Relaxed crystal structures

Ta4NiSi (P4/mcc), relaxed in r2SCAN:
{"group": "P4/mcc", "cell": {"a": 6.214, "c": 4.899}, "sites": [["Ta", "8m", 0.1542, 0.3347, 0], ["Ni", "2a", 0, 0, 0.25], ["Si", "2c", 0.5, 0.5, 0.25]]}

Zr4NiSi (P4/mcc), relaxed in r2SCAN:
{"group": "P4/mcc", "cell": {"a": 6.57, "c": 5.274}, "sites": [["Zr", "8m", 0.1565, 0.3362, 0], ["Ni", "2a", 0, 0, 0.25], ["Si", "2c", 0.5, 0.5, 0.25]]}

Ta4NiB (P4/mcc), relaxed in r2SCAN:
{"group": "P4/mcc", "cell": {"a": 5.976, "c": 4.868}, "sites": [["Ta", "8m", 0.174, 0.3503, 0], ["Ni", "2a", 0, 0, 0.25], ["B", "2c", 0.5, 0.5, 0.25]]}

YNiB4 (Cmmm), relaxed in LDA:
{"group": "Cmmm", "cell": {"a": 7.182, "b": 9.192, "c": 3.337}, "sites": [["Y", "4i", 0, 0.3005, 0], ["Ni", "4g", 0.1758, 0, 0], ["B", "4h", 0.3726, 0, 0.5], ["B", "4j", 0, 0.0917, 0.5], ["B", "8q", 0.2236, 0.1549, 0.5]]}

Ta4NiBe (P4/mcc), relaxed in r2SCAN:
{"group": "P4/mcc", "cell": {"a": 6.098, "c": 4.873}, "sites": [["Ta", "8m", 0.1632, 0.3443, 0], ["Ni", "2a", 0, 0, 0.25], ["Be", "2c", 0.5, 0.5, 0.25]]}

Ta4NiSi (P4/nbm), relaxed in LDA:
{"group": "P4/nbm", "origin": 2, "cell": {"a": 6.108, "c": 4.886}, "sites": [["Ta", "8m", 0.4083, 0.5917, 0.2444], ["Ni", "2a", 0.25, 0.25, 0], ["Si", "2b", 0.25, 0.25, 0.5]]}

Ta4NiC (P4/mcc), relaxed in LDA:
{"group": "P4/mcc", "cell": {"a": 5.788, "c": 4.88}, "sites": [["Ta", "8m", 0.1819, 0.3546, 0], ["Ni", "2a", 0, 0, 0.25], ["C", "2c", 0.5, 0.5, 0.25]]}

YNiAl4 (Cmcm), relaxed in LDA:
{"group": "Cmcm", "cell": {"a": 3.992, "b": 15.175, "c": 6.495}, "sites": [["Y", "4c", 0, 0.1171, 0.25], ["Ni", "4c", 0, 0.7739, 0.25], ["Al", "4c", 0, 0.9234, 0.25], ["Al", "4b", 0, 0.5, 0], ["Al", "8f", 0, 0.3107, 0.052]]}

Nb4NiP (P4/nbm), relaxed in r2SCAN:
{"group": "P4/nbm", "origin": 2, "cell": {"a": 6.138, "c": 4.972}, "sites": [["Nb", "8m", 0.4099, 0.5901, 0.248], ["Ni", "2a", 0.25, 0.25, 0], ["P", "2b", 0.25, 0.25, 0.5]]}

Ta4NiSi (I422), relaxed in LDA:
{"group": "I422", "cell": {"a": 6.104, "c": 4.894}, "sites": [["Ta", "8j", 0.1584, 0.6584, 0.25], ["Ni", "2a", 0, 0, 0], ["Si", "2b", 0, 0, 0.5]]}

Nb4NiSi (I422), relaxed in r2SCAN:
{"group": "I422", "cell": {"a": 6.184, "c": 5.007}, "sites": [["Nb", "8j", 0.1582, 0.6582, 0.25], ["Ni", "2a", 0, 0, 0], ["Si", "2b", 0, 0, 0.5]]}

Ta4NiGe (I422), relaxed in r2SCAN:
{"group": "I422", "cell": {"a": 6.217, "c": 4.998}, "sites": [["Ta", "8j", 0.1577, 0.6577, 0.25], ["Ni", "2a", 0, 0, 0], ["Ge", "2b", 0, 0, 0.5]]}
